Relaxed point defects in Bi2Ge2S5 (P-3m1)

Each is one defect in a periodic cell, named by the atoms that it adds and removes. Nearby atoms may have rearranged, and its site needn't be the most stable one. Unless it was free, the lattice is the bulk crystal's, which may come from another functional.

Ge in place of one Bi atom (Bi13Ge15S35, atomic moments summing to 0.7 μB), relaxed in HSE06:
63
Lattice="7.8499 6.7982 0 -1.9625 10.1973 0 0 0 15.658" pbc="T T T"
S 2.127 3.506 0.046
S -0.194 6.834 0.028
S 4.052 13.669 0.005
S 5.842 16.78 0.051
Ge 5.86 12.507 1.376
Ge 6.053 5.578 1.466
Ge -0.218 8.932 1.455
Ge 1.792 12.386 1.491
Ge 2.019 5.394 1.617
Ge -0.035 2.253 1.694
Ge 3.949 9.056 1.751
S 0.072 4.418 2.986
S 5.944 8.026 2.99
S -0.024 11.427 2.982
S 5.934 14.891 3.032
S 3.808 4.518 3.121
S 2.135 7.989 3.11
S 3.945 11.162 3.111
Bi 1.99 3.304 4.908
Bi 0.014 6.793 4.922
Bi 3.92 6.755 4.901
Bi 5.912 10.065 4.943
Bi 1.989 10.17 4.879
Bi 3.996 13.55 4.918
Ge 5.909 16.854 5.088
S 0.025 1.904 6.264
S 6.127 5.658 6.276
S -0.165 9.066 6.29
S 1.994 5.731 6.37
S 3.914 9.075 6.375
S 2.075 12.519 6.365
S 5.965 12.467 6.361
S -0.048 4.572 9.248
S 3.953 4.582 9.243
S 1.896 7.957 9.205
S 5.902 7.979 9.225
S 3.93 11.482 9.235
S -0.009 11.414 9.268
S 5.842 14.769 9.304
Bi 3.91 6.825 10.645
Bi -0.016 6.83 10.702
Bi 1.931 10.233 10.676
Bi 5.901 10.238 10.693
Bi 3.897 13.619 10.704
Bi 1.936 3.395 10.765
Bi 7.804 6.864 10.769
S -0.026 2.388 12.535
S 2.027 5.81 12.641
S 5.861 5.863 12.589
S 0.108 9.172 12.573
S 1.849 12.412 12.556
S 5.953 12.441 12.589
S 3.881 9.055 12.722
Ge 0.198 11.244 13.993
Ge -0.252 4.5 14.054
Ge 2.075 7.85 14.052
Ge 5.729 7.774 14.068
Ge 3.803 4.644 14.18
Ge 3.881 11.245 14.209
Ge 5.858 14.661 14.243
S 3.963 6.729 15.54
S 1.979 10.393 15.594
S 5.83 10.458 15.619

Ge in place of one Bi atom (Bi13Ge15S35, charge -1), relaxed in HSE06:
63
Lattice="7.8499 6.7982 0 -1.9625 10.1973 0 0 0 15.658" pbc="T T T"
S 3.85 6.655 0.026
S 1.814 3.538 0.05
S 0.147 6.857 0.051
Ge 1.953 5.668 1.353
Ge -0.013 2.489 1.491
Ge 5.772 5.515 1.532
Ge 0.19 8.98 1.514
Ge 5.871 12.497 1.733
Ge 3.98 9.036 1.759
Ge 1.954 12.421 1.754
S 4.042 4.388 3.023
S -0.142 4.506 3.037
S 2.051 8.078 3.03
S 5.742 8.074 3.095
S 3.933 11.324 3.064
S 0.224 11.422 3.056
S 5.819 14.495 3.057
Ge -1.942 10.188 4.946
Bi 1.968 3.351 4.97
Bi 0.001 6.828 4.986
Bi 3.987 6.797 4.966
Bi 5.904 10.106 4.976
Bi 1.898 10.233 4.987
Bi 4.02 13.625 4.992
S 0.042 2.049 6.277
S 6.093 5.784 6.292
S -0.156 9.139 6.312
S 1.981 5.669 6.397
S 3.925 8.981 6.42
S 1.917 12.499 6.439
S 5.995 12.506 6.436
S 5.853 7.882 9.241
S 3.905 11.34 9.196
S 5.93 14.759 9.237
S 0.027 4.578 9.273
S 3.861 4.564 9.276
S 1.906 7.877 9.259
S -0.067 11.346 9.255
Bi 0.016 6.78 10.73
Bi 3.867 6.793 10.723
Bi 7.839 6.8 10.665
Bi 1.941 10.239 10.704
Bi 5.839 10.193 10.696
Bi 3.937 13.576 10.698
Bi 1.959 3.452 10.752
S 1.98 5.633 12.542
S 2.063 12.413 12.512
S 5.742 12.373 12.545
S -0.075 2.302 12.632
S 5.836 5.598 12.621
S 0.048 9.154 12.61
S 3.927 9.224 12.559
Ge 3.921 11.342 13.803
Ge 3.997 4.674 14.137
Ge 0.024 4.388 14.171
Ge 1.848 7.958 14.219
Ge 6.075 8.057 14.167
Ge -0.011 11.075 14.163
Ge 5.665 14.873 14.168
S 5.887 16.989 15.491
S 1.753 10.02 15.633
S 6.104 10.078 15.604
S 3.952 13.883 15.626

One Ge vacancy (Bi14Ge13S35, charge -2), loosely relaxed in r2SCAN+rVV10:
62
Lattice="7.8499 6.7982 0 -1.9625 10.1973 0 0 0 15.658" pbc="T T T"
S -0.015 6.61 0.021
S 2.044 10.092 -0.001
S 5.747 10.196 0.009
Ge 1.748 5.634 1.545
Ge 5.995 5.858 1.531
Ge 4.022 9.132 1.454
Ge 0.159 9.204 1.645
Ge 5.991 12.503 1.551
Ge 2.063 12.624 1.569
S 3.9 4.39 3.046
S 0.028 4.576 2.997
S 5.891 7.839 3.016
S 1.863 7.906 3.04
S 0.047 11.2 3.03
S 5.895 14.71 3.018
S 3.921 11.325 3.058
Bi 1.974 3.394 4.923
Bi 0.017 6.77 4.917
Bi 3.984 6.791 4.878
Bi -1.916 10.197 4.905
Bi 1.944 10.189 4.898
Bi 5.9 10.189 4.899
Bi 3.945 13.565 4.915
S -0.024 2.227 6.407
S 1.983 5.601 6.393
S 5.884 5.642 6.393
S 0.001 9.037 6.421
S 3.993 8.997 6.378
S 1.959 12.443 6.406
S 5.872 12.373 6.414
S -0.088 4.541 9.233
S 3.948 4.52 9.226
S 1.925 7.909 9.24
S 5.823 7.897 9.244
S 0.004 11.31 9.19
S 5.828 14.652 9.249
S 3.905 11.32 9.264
Bi 1.946 3.404 10.683
Bi 3.92 6.806 10.721
Bi 7.844 6.811 10.725
Bi 1.906 10.194 10.716
Bi 5.874 10.233 10.742
Bi 3.919 13.609 10.75
Bi -0.037 6.804 10.775
S 0.065 2.196 12.562
S 1.882 5.57 12.625
S 5.964 5.704 12.582
S 3.847 8.991 12.617
S -0.052 9.105 12.615
S 5.901 12.378 12.598
S 1.79 12.47 12.619
Ge 0.005 11.505 14.005
Ge 0.088 4.673 14.121
Ge 3.777 4.458 14.219
Ge 5.842 7.923 14.207
Ge 2.119 8.115 14.187
Ge 5.791 14.999 14.176
Ge 4.098 11.372 14.288
S 2.055 3.46 15.604
S 7.689 6.739 15.638
S 3.974 6.899 15.617
S 3.908 13.512 15.651

One Ge vacancy (Bi14Ge13S35), relaxed in r2SCAN+rVV10:
62
Lattice="7.8499 6.7982 0 -1.9625 10.1973 0 0 0 15.658" pbc="T T T"
S 4.04 7.01 0.01
S -0.136 6.699 0.055
S 1.966 10.286 0.058
S 0.27 0.784 0.231
S 1.25 2.635 0.28
Ge 3.925 8.894 1.516
Ge 5.895 12.592 1.531
Ge 1.703 5.704 1.595
Ge 0.048 9.22 1.552
Ge 1.965 12.207 1.627
Ge 5.791 5.824 1.697
S 1.955 7.81 2.855
S 4.085 4.707 3.017
S 0.106 4.67 3.081
S 5.834 7.869 3.062
S 0.199 11.157 3.105
S 3.846 11.405 3.113
S 5.921 14.742 3.054
Bi 1.997 3.43 4.886
Bi 5.909 10.213 4.926
Bi 3.939 13.611 4.894
Bi 0.023 6.785 4.955
Bi 4.01 6.816 4.974
Bi -1.91 10.186 4.962
Bi 2.005 10.206 5.05
S 0.098 2.326 6.366
S 1.996 5.576 6.424
S 5.944 5.716 6.434
S 2.001 12.455 6.421
S 5.935 12.458 6.389
S 0.004 9.102 6.485
S 4.137 9.114 6.485
S -0.079 4.507 9.142
S 3.938 4.504 9.131
S 1.972 7.966 9.167
S 5.986 7.958 9.213
S -0.064 11.286 9.238
S 3.91 11.309 9.169
S 5.902 14.821 9.205
Bi 1.932 3.413 10.636
Bi -0.001 6.837 10.634
Bi 3.948 6.756 10.642
Bi 5.903 10.188 10.621
Bi 3.891 13.592 10.638
Bi 1.971 10.177 10.669
Bi -1.944 10.188 10.756
S 2.053 5.708 12.529
S 0.119 8.936 12.507
S 1.963 12.646 12.487
S 0.04 2.373 12.555
S 5.731 5.546 12.635
S 3.864 8.915 12.583
S 5.939 12.574 12.696
Ge 3.939 4.494 13.85
Ge 1.987 7.867 13.887
Ge -0.02 11.337 14.108
Ge -0.11 4.299 14.244
Ge 5.733 8.057 14.181
Ge 3.988 11.392 14.219
Ge 5.876 14.477 14.211
S 5.786 10.237 15.507
S 4.076 13.44 15.605

One Ge vacancy (Bi14Ge13S35, charge +2), loosely relaxed in r2SCAN+rVV10:
62
Lattice="7.8499 6.7982 0 -1.9625 10.1973 0 0 0 15.658" pbc="T T T"
S 7.598 6.944 0.112
S 2.229 9.892 0.145
S 3.896 13.959 0.082
S 5.919 9.864 0.204
S 7.294 8.696 1.238
Ge 5.799 5.735 1.412
Ge 1.821 5.588 1.522
Ge 3.995 8.946 1.453
Ge 0.147 8.972 1.681
Ge 1.918 12.451 1.736
Ge 5.864 12.525 1.725
S -0.033 4.634 3.019
S 3.947 11.419 3.034
S 5.958 14.601 3.031
S 3.899 4.332 3.079
S 1.804 7.955 3.133
S 0.144 11.329 3.057
Bi 1.979 3.364 4.925
Bi -0.015 6.739 4.872
Bi 4.001 6.798 4.894
Bi 5.837 10.091 4.933
Bi 7.806 6.829 4.954
Bi 1.906 10.201 4.966
Bi 3.905 13.539 4.963
S 2.159 5.739 6.325
S -0.049 2.218 6.439
S 5.901 5.7 6.437
S 3.922 8.968 6.436
S -0.146 9.166 6.398
S 5.867 12.2 6.383
S 1.947 12.486 6.458
S 0.074 4.576 9.233
S 3.964 4.666 9.183
S 1.942 7.943 9.212
S 0.051 11.372 9.194
S 4.003 11.376 9.219
S 5.873 14.717 9.208
S 5.859 8.026 9.273
Bi 0.03 0.029 10.7
Bi 1.987 3.434 10.672
Bi -0.021 6.815 10.74
Bi 3.908 6.827 10.663
Bi 1.949 10.204 10.673
Bi 5.888 10.259 10.711
Bi 3.938 13.641 10.666
S 0.196 2.228 12.607
S 1.878 5.633 12.619
S 5.987 5.729 12.597
S 0.054 9.201 12.63
S 3.993 9.248 12.657
S 5.805 12.649 12.705
S 2.006 12.344 12.782
Ge 5.773 7.816 14.028
Ge 3.791 11.216 14.045
Ge -0.056 11.35 13.964
Ge 5.677 14.677 14.065
Ge 0.234 4.634 14.169
Ge 1.875 7.921 14.226
Ge 3.835 4.529 14.257
S 2.049 3.654 15.631
S 0.173 6.791 15.649
S 3.991 6.805 15.578

One Ge vacancy (Bi14Ge13S35, charge +1, atomic moments summing to 0.6 μB), loosely relaxed in r2SCAN+rVV10:
62
Lattice="7.8499 6.7982 0 -1.9625 10.1973 0 0 0 15.658" pbc="T T T"
S 3.893 13.928 0.045
S 7.608 6.931 0.07
S 2.211 9.932 0.089
S 5.953 9.882 0.157
S 7.272 8.672 1.219
Ge 5.821 5.67 1.429
Ge 3.96 8.985 1.434
Ge 1.793 5.574 1.574
Ge 0.113 8.981 1.733
Ge 5.883 12.515 1.744
Ge 1.91 12.437 1.755
S -0.033 4.631 3.024
S 3.977 11.425 3.034
S 5.943 14.639 3.01
S 3.885 4.347 3.062
S 1.841 7.974 3.106
S 0.139 11.291 3.058
Bi 4.095 6.848 4.894
Bi 5.857 9.99 4.926
Bi 1.986 3.406 4.951
Bi -0.005 6.76 4.96
Bi 7.705 6.888 4.953
Bi 1.888 10.175 4.983
Bi 3.938 13.53 4.993
S 2.093 5.706 6.346
S -0.086 9.146 6.407
S 5.888 12.285 6.393
S -0.029 2.231 6.471
S 5.896 5.69 6.468
S 3.943 8.971 6.451
S 1.953 12.493 6.457
S 0.074 4.575 9.238
S 3.968 4.669 9.175
S 1.956 7.946 9.207
S 0.051 11.374 9.193
S 4.008 11.377 9.216
S 5.874 14.722 9.199
S 5.862 8.037 9.276
Bi 0.035 0.029 10.707
Bi 1.988 3.43 10.674
Bi -0.022 6.82 10.743
Bi 3.909 6.822 10.668
Bi 1.948 10.202 10.67
Bi 5.892 10.261 10.725
Bi 3.943 13.644 10.66
S 0.194 2.239 12.58
S 1.887 5.637 12.593
S 5.986 5.719 12.591
S 0.054 9.208 12.603
S 3.98 9.238 12.635
S 5.824 12.663 12.674
S 2.011 12.342 12.764
Ge 5.74 7.798 14.045
Ge -0.071 11.354 13.958
Ge 3.767 11.19 14.056
Ge 5.675 14.669 14.069
Ge 0.223 4.642 14.192
Ge 1.874 7.892 14.236
Ge 3.823 4.531 14.254
S 2.038 3.641 15.618
S 0.169 6.78 15.629
S 3.975 6.811 15.557

One Ge vacancy (Bi14Ge13S35, charge +2), loosely relaxed in HSE06:
62
Lattice="7.8499 6.7982 0 -1.9625 10.1973 0 0 0 15.658" pbc="T T T"
S 7.573 6.938 0.11
S 3.893 13.967 0.061
S 5.889 9.843 0.22
S 2.218 9.871 0.155
S 7.257 8.672 1.227
Ge 5.804 5.738 1.385
Ge 3.983 8.906 1.433
Ge 1.819 5.591 1.508
Ge 0.175 8.979 1.656
Ge 1.951 12.434 1.748
Ge 5.862 12.518 1.73
S -0.04 4.661 3.014
S 3.936 11.424 3.023
S 5.935 14.587 3.026
S 3.896 4.303 3.09
S 1.776 7.957 3.141
S 0.176 11.312 3.066
Bi -0.025 6.728 4.825
Bi 1.99 3.359 4.888
Bi 4 6.794 4.871
Bi 7.811 6.829 4.937
Bi 5.842 10.077 4.939
Bi 3.9 13.534 4.934
Bi 1.891 10.194 4.958
S 2.172 5.73 6.265
S 5.863 12.173 6.339
S -0.046 2.208 6.391
S 5.906 5.693 6.365
S 3.944 8.943 6.383
S -0.159 9.177 6.355
S 1.933 12.491 6.404
S 3.961 4.687 9.234
S 0.042 11.372 9.245
S 0.057 4.588 9.296
S 1.924 7.932 9.278
S 5.84 8.042 9.336
S 4.011 11.383 9.278
S 5.882 14.719 9.259
Bi 0.038 0.045 10.732
Bi 1.98 3.445 10.695
Bi 3.911 6.829 10.687
Bi 1.943 10.207 10.695
Bi 3.951 13.65 10.673
Bi -0.023 6.811 10.773
Bi 5.881 10.265 10.753
S 0.213 2.23 12.601
S 1.88 5.623 12.628
S 5.994 5.731 12.619
S 0.064 9.223 12.623
S 3.989 9.268 12.671
S 5.765 12.65 12.723
S 2.003 12.353 12.784
Ge -0.019 11.343 13.94
Ge 5.782 7.832 14.013
Ge 3.814 11.25 14.031
Ge 5.647 14.683 14.072
Ge 0.268 4.642 14.195
Ge 1.905 7.925 14.245
Ge 3.844 4.535 14.257
S 2.052 3.678 15.619
S 4.005 6.819 15.554
S 0.201 6.797 15.654

One Ge vacancy (Bi14Ge13S35, charge +1, atomic moments summing to 0.6 μB), relaxed in HSE06:
62
Lattice="7.8499 6.7982 0 -1.9625 10.1973 0 0 0 15.658" pbc="T T T"
S 3.882 13.936 0.028
S 7.572 6.925 0.088
S 2.223 9.916 0.081
S 5.917 9.865 0.172
S 7.229 8.653 1.211
Ge 5.83 5.687 1.391
Ge 3.978 8.958 1.405
Ge 1.802 5.583 1.554
Ge 0.113 8.983 1.748
Ge 5.885 12.523 1.745
Ge 1.943 12.429 1.772
S -0.04 4.66 3.003
S 3.979 11.433 3.008
S 5.933 14.645 2.988
S 3.87 4.31 3.067
S 1.808 7.973 3.118
S 0.152 11.273 3.061
Bi 1.995 3.411 4.916
Bi -0.007 6.753 4.922
Bi 4.108 6.847 4.873
Bi 5.861 9.991 4.937
Bi 7.708 6.888 4.951
Bi 1.87 10.172 4.96
Bi 3.937 13.517 4.954
S 2.089 5.707 6.268
S 5.878 12.275 6.336
S -0.043 2.222 6.438
S 5.895 5.683 6.418
S 3.962 8.945 6.409
S -0.078 9.148 6.354
S 1.953 12.505 6.397
S 3.968 4.68 9.223
S 0.045 11.373 9.24
S 0.06 4.572 9.303
S 1.95 7.943 9.266
S 5.846 8.047 9.342
S 4.014 11.384 9.278
S 5.868 14.715 9.254
Bi 0.044 0.04 10.736
Bi 1.979 3.435 10.702
Bi 3.904 6.827 10.684
Bi 1.944 10.198 10.692
Bi 3.953 13.647 10.681
Bi -0.027 6.811 10.778
Bi 5.879 10.269 10.775
S 0.209 2.229 12.576
S 1.879 5.628 12.61
S 5.997 5.721 12.608
S 0.056 9.224 12.592
S 3.974 9.243 12.652
S 5.82 12.677 12.677
S 1.994 12.332 12.79
Ge -0.032 11.347 13.923
Ge 5.755 7.81 14.031
Ge 3.752 11.18 14.078
Ge 5.655 14.677 14.055
Ge 0.261 4.665 14.208
Ge 1.91 7.898 14.249
Ge 3.835 4.532 14.262
S 3.978 6.822 15.528
S 2.045 3.665 15.618
S 0.207 6.783 15.629

One Ge vacancy (Bi14Ge13S35), relaxed in HSE06:
62
Lattice="7.8499 6.7982 0 -1.9625 10.1973 0 0 0 15.658" pbc="T T T"
S 4.073 7.01 0.022
S -0.164 6.692 0.068
S 1.964 10.282 0.064
S 0.271 0.779 0.221
S 1.24 2.613 0.274
Ge 3.915 8.893 1.517
Ge 5.906 12.614 1.518
Ge 1.712 5.731 1.591
Ge 0.069 9.212 1.552
Ge 1.957 12.189 1.629
Ge 5.774 5.828 1.689
S 1.964 7.821 2.832
S 4.077 4.714 3.011
S 5.929 14.738 3.044
S 0.126 4.711 3.072
S 5.803 7.856 3.053
S 0.203 11.146 3.093
S 3.813 11.383 3.11
Bi 3.943 13.604 4.84
Bi 1.987 3.446 4.865
Bi 0.02 6.785 4.94
Bi -1.9 10.179 4.946
Bi 5.911 10.214 4.898
Bi 4.022 6.816 4.955
Bi 1.998 10.223 5.03
S 0.092 2.331 6.302
S 5.943 12.453 6.336
S 1.984 5.564 6.381
S 5.944 5.709 6.378
S 4.155 9.123 6.43
S 2 12.467 6.369
S -0.013 9.122 6.451
S -0.1 4.496 9.193
S 3.941 4.507 9.186
S 1.955 7.971 9.223
S 3.919 11.299 9.225
S 6.007 7.958 9.262
S -0.06 11.282 9.292
S 5.905 14.832 9.258
Bi 1.925 3.414 10.667
Bi -0.012 6.843 10.658
Bi 3.947 6.756 10.663
Bi 1.969 10.176 10.692
Bi 5.908 10.182 10.651
Bi 3.884 13.591 10.676
Bi -1.937 10.191 10.771
S 2.071 5.713 12.528
S 0.135 8.913 12.527
S 1.958 12.66 12.498
S 0.055 2.371 12.573
S 5.722 5.549 12.616
S 3.852 8.908 12.606
S 5.938 12.561 12.706
Ge 3.937 4.528 13.83
Ge 1.992 7.887 13.87
Ge -0.016 11.333 14.12
Ge -0.11 4.279 14.246
Ge 5.739 8.064 14.205
Ge 4 11.395 14.229
Ge 5.865 14.442 14.222
S 5.793 10.231 15.483
S 4.086 13.43 15.603

One Ge vacancy (Bi14Ge13S35, charge -2), relaxed in HSE06:
62
Lattice="7.8499 6.7982 0 -1.9625 10.1973 0 0 0 15.658" pbc="T T T"
S -0.006 6.606 0.03
S 2.059 10.082 0.003
S 5.726 10.184 0.004
Ge 3.999 9.155 1.44
Ge 1.745 5.639 1.541
Ge 5.972 5.839 1.521
Ge 2.082 12.619 1.543
Ge 0.175 9.165 1.648
Ge 5.993 12.505 1.551
S 3.922 4.387 3.037
S 0.022 4.604 3.001
S 5.881 7.807 3.013
S 1.849 7.907 3.035
S 0.079 11.172 3.045
S 3.913 11.328 3.046
S 5.9 14.679 3.004
Bi 1.984 3.405 4.881
Bi 0.01 6.764 4.899
Bi 4.017 6.791 4.858
Bi -1.918 10.195 4.86
Bi 1.941 10.195 4.879
Bi 5.895 10.171 4.874
Bi 3.939 13.562 4.872
S 0 2.222 6.337
S 1.982 5.585 6.344
S 5.9 5.631 6.334
S 4.023 8.983 6.335
S 1.958 12.448 6.344
S 0.007 9.059 6.373
S 5.877 12.35 6.359
S 0.002 11.306 9.248
S 3.959 4.525 9.276
S -0.094 4.552 9.299
S 1.915 7.912 9.303
S 5.816 7.923 9.302
S 3.899 11.325 9.325
S 5.827 14.651 9.308
Bi 1.955 3.409 10.715
Bi 3.926 6.823 10.742
Bi -0.045 6.808 10.822
Bi 7.844 6.825 10.757
Bi 1.902 10.195 10.758
Bi 5.874 10.246 10.781
Bi 3.918 13.614 10.775
S 0.085 2.213 12.562
S 1.886 5.564 12.631
S 5.964 5.707 12.594
S 3.84 8.989 12.626
S -0.07 9.12 12.62
S 5.91 12.393 12.62
S 1.791 12.468 12.633
Ge -0.024 11.522 14.009
Ge 0.087 4.667 14.127
Ge 5.778 15.006 14.145
Ge 3.784 4.473 14.202
Ge 5.829 7.921 14.234
Ge 2.13 8.101 14.186
Ge 4.068 11.369 14.28
S 2.065 3.48 15.601
S 7.665 6.739 15.636
S 3.969 6.902 15.605
S 3.898 13.505 15.644

One Bi vacancy (Bi13Ge14S35, charge -3), loosely relaxed in r2SCAN+rVV10:
62
Lattice="7.8499 6.7982 0 -1.9625 10.1973 0 0 0 15.658" pbc="T T T"
Ge 0.065 2.342 1.584
Ge 5.849 5.629 1.555
Ge 0.084 8.97 1.559
Ge 4.204 9.1 1.62
Ge 1.891 12.335 1.645
Ge 5.73 12.621 1.628
Ge 1.957 5.655 1.719
S 3.953 11.353 2.901
S 0.092 4.518 2.978
S 3.891 4.55 2.974
S 1.905 7.811 2.985
S 0.185 11.429 3.023
S 5.803 14.54 3.046
S 5.826 8.089 3.055
Bi 1.876 3.316 5.045
Bi 4.066 6.739 5.001
Bi 0.008 6.904 5.033
Bi 1.911 10.163 5.043
Bi 5.959 10.156 5.069
Bi 3.961 13.66 5.064
S -0.026 2.198 6.369
S 2.017 5.689 6.405
S 5.97 5.665 6.364
S -0.002 9.11 6.358
S 3.996 9.03 6.475
S 1.909 12.381 6.501
S 5.892 12.537 6.509
S 3.898 11.335 9.148
S 0.022 4.559 9.201
S 3.902 4.589 9.204
S 1.901 7.883 9.212
S 5.863 7.879 9.209
S -0.103 11.316 9.227
S 5.911 14.8 9.226
Bi 1.949 3.431 10.719
Bi 0.017 6.801 10.717
Bi 3.898 6.781 10.694
Bi 7.836 6.798 10.695
Bi 1.958 10.219 10.692
Bi 5.868 10.224 10.655
Bi 3.906 13.579 10.692
S 0.003 2.426 12.54
S 0.09 9.068 12.537
S 3.943 9.218 12.548
S 2.029 12.405 12.517
S 1.941 5.622 12.582
S 5.762 5.559 12.559
S 5.762 12.393 12.551
Ge 3.973 11.303 13.854
Ge 0.129 4.32 14.108
Ge 4.074 4.711 14.127
Ge 1.733 8.028 14.175
Ge -0.014 11.273 14.238
Ge 5.918 7.931 14.259
Ge 5.862 14.816 14.266
S 1.799 3.247 15.604
S 4.108 6.745 15.582
S -0.005 7.039 15.618
S 5.953 9.975 15.631
S 1.714 10.15 15.647
S 5.879 16.985 15.59
S 4.049 13.852 15.653

One Bi vacancy (Bi13Ge14S35, charge -1), loosely relaxed in r2SCAN+rVV10:
62
Lattice="7.8499 6.7982 0 -1.9625 10.1973 0 0 0 15.658" pbc="T T T"
S 0.032 6.965 0.015
S 3.998 7.009 0.006
S 7.728 6.719 0.053
Ge 0.089 2.324 1.537
Ge 6.086 5.615 1.496
Ge 0.103 8.955 1.502
Ge 4.143 8.977 1.515
Ge 1.823 5.674 1.676
Ge 1.747 12.48 1.701
Ge 5.8 12.609 1.699
S 0.036 4.55 2.961
S 1.923 7.776 3.015
S 5.811 8.065 3.015
S 0.025 11.447 3.019
S 5.883 14.637 3.012
S 3.658 4.36 3.219
S 4.018 11.62 3.25
Bi 4.133 6.814 4.93
Bi 1.947 3.316 5.006
Bi 1.842 10.146 4.952
Bi 5.93 10.059 4.985
Bi 4.076 13.608 5.013
Bi 0.076 6.85 5.103
S 6.491 6.412 6.224
S 7.477 8.23 6.292
S 2.097 5.648 6.413
S 0.113 9.047 6.444
S 3.91 9.05 6.366
S 1.969 12.41 6.377
S 5.894 12.467 6.507
S -0.02 4.546 9.153
S 3.969 4.634 9.182
S 1.917 7.933 9.234
S -0.132 11.297 9.203
S 3.868 11.344 9.157
S 5.865 14.783 9.228
S 5.796 7.939 9.25
Bi 1.923 3.429 10.656
Bi 0.005 6.807 10.716
Bi 3.915 6.799 10.724
Bi 7.828 6.808 10.721
Bi 1.926 10.206 10.684
Bi 5.856 10.236 10.656
Bi 3.915 13.593 10.663
S 0.034 2.427 12.508
S 0.018 9.082 12.502
S 5.755 5.535 12.615
S 1.903 5.575 12.587
S 3.911 9.229 12.598
S 5.809 12.425 12.646
S 1.93 12.507 12.655
Ge 0.136 4.399 13.98
Ge 4.098 11.23 14.048
Ge 4.05 4.49 14.06
Ge 0.135 11.331 14.132
Ge 1.853 8.032 14.217
Ge 5.823 14.737 14.198
Ge 5.815 7.954 14.258
S 1.873 3.227 15.646
S 5.877 10.024 15.599
S 1.775 10.134 15.594
S 4.029 13.815 15.646

One Bi vacancy (Bi13Ge14S35, charge +1), loosely relaxed in r2SCAN+rVV10:
62
Lattice="7.8499 6.7982 0 -1.9625 10.1973 0 0 0 15.658" pbc="T T T"
S -0.104 6.98 0.03
S 4.077 6.992 0.029
S 1.889 3.253 0.064
S -1.912 10.182 0.09
Ge 0.004 2.168 1.428
Ge -0.07 9.077 1.385
Ge 5.984 5.63 1.487
Ge 4.19 8.904 1.568
Ge 1.722 12.448 1.616
Ge 5.889 12.757 1.565
Ge 1.956 5.511 1.698
S 3.823 4.453 3.044
S 0.072 11.439 3.048
S 5.85 14.679 3.017
S 0.08 4.648 3.106
S 5.864 7.971 3.067
S 2.209 7.717 3.204
S 3.955 11.537 3.362
Bi 1.909 3.321 4.946
Bi 3.914 6.743 4.942
Bi -0.035 6.78 4.902
Bi 5.832 10.095 4.911
Bi 1.875 10.205 4.915
Bi 3.977 13.532 5.037
S -1.898 10.236 5.612
S 1.924 5.699 6.392
S 3.89 9.022 6.39
S 1.981 12.401 6.422
S 5.934 12.433 6.435
S 0.005 1.922 6.476
S -0.272 9.307 6.474
S 3.965 4.603 9.123
S 3.925 11.332 9.122
S 0.004 4.543 9.166
S 1.883 7.936 9.169
S 5.884 7.91 9.185
S -0.078 11.31 9.245
S 5.876 14.798 9.218
Bi 3.922 6.765 10.65
Bi 1.946 10.198 10.632
Bi 5.871 10.21 10.603
Bi 3.917 13.592 10.625
Bi 1.943 3.43 10.685
Bi 0.02 6.811 10.673
Bi 7.832 6.803 10.728
S 0.048 2.432 12.533
S 5.728 5.548 12.54
S 0.108 9.104 12.527
S 1.963 5.612 12.575
S 2.009 12.487 12.647
S 3.923 9.189 12.67
S 5.811 12.409 12.664
Ge 3.975 4.511 13.933
Ge 0.064 4.374 14.021
Ge 4.018 11.264 14.023
Ge 0.123 11.27 14.114
Ge 5.839 14.621 14.15
Ge 5.762 8.016 14.166
Ge 1.859 8.071 14.173
S 5.983 10.007 15.601
S 1.767 10.136 15.595
S 4.082 13.821 15.648

One Bi vacancy (Bi13Ge14S35, atomic moments summing to 0.7 μB), loosely relaxed in r2SCAN+rVV10:
62
Lattice="7.8499 6.7982 0 -1.9625 10.1973 0 0 0 15.658" pbc="T T T"
S 1.853 3.177 0.009
S -0.04 6.964 0.01
S 4.065 6.975 0.027
S 4.089 13.801 0.003
S 7.812 6.846 0.058
Ge -0.025 2.113 1.421
Ge 5.968 5.656 1.494
Ge 0.082 8.96 1.489
Ge 4.086 8.846 1.623
Ge 1.692 12.39 1.565
Ge 5.817 12.733 1.603
Ge 1.891 5.674 1.706
S 2.019 7.842 2.949
S 0.091 11.404 3.035
S 5.859 14.697 3.014
S 3.85 4.524 3.072
S 0.088 4.707 3.116
S 5.81 7.923 3.072
S 3.987 11.526 3.292
Bi 1.94 3.336 4.901
Bi -0.016 6.789 4.912
Bi 5.832 10.107 4.905
Bi 1.934 10.196 4.928
Bi 3.948 13.621 4.99
Bi 4.099 6.581 5.051
S -1.836 10.237 5.676
S 1.955 5.678 6.378
S 3.937 9.016 6.39
S 1.993 12.427 6.392
S 5.942 12.453 6.395
S 0.05 1.946 6.485
S -0.181 9.324 6.514
S 3.954 4.614 9.135
S 3.912 11.332 9.122
S 0.011 4.546 9.153
S 1.898 7.939 9.169
S 5.911 7.917 9.186
S 5.887 14.796 9.218
S -0.078 11.32 9.261
Bi 5.87 10.215 10.608
Bi 3.908 13.581 10.642
Bi 1.934 3.442 10.697
Bi 0.021 6.807 10.678
Bi 3.921 6.771 10.664
Bi 7.831 6.797 10.731
Bi 1.947 10.194 10.66
S 0.028 2.437 12.527
S 5.729 5.544 12.548
S 0.113 9.051 12.517
S 2.011 5.646 12.573
S 3.922 9.217 12.634
S 1.982 12.505 12.63
S 5.795 12.445 12.66
Ge 3.943 4.518 13.917
Ge 3.993 11.248 14.013
Ge -0.004 4.295 14.106
Ge 1.824 8.033 14.131
Ge 5.807 7.973 14.217
Ge 0.041 11.281 14.192
Ge 5.832 14.61 14.162
S 5.996 10.042 15.569
S 1.77 10.169 15.615
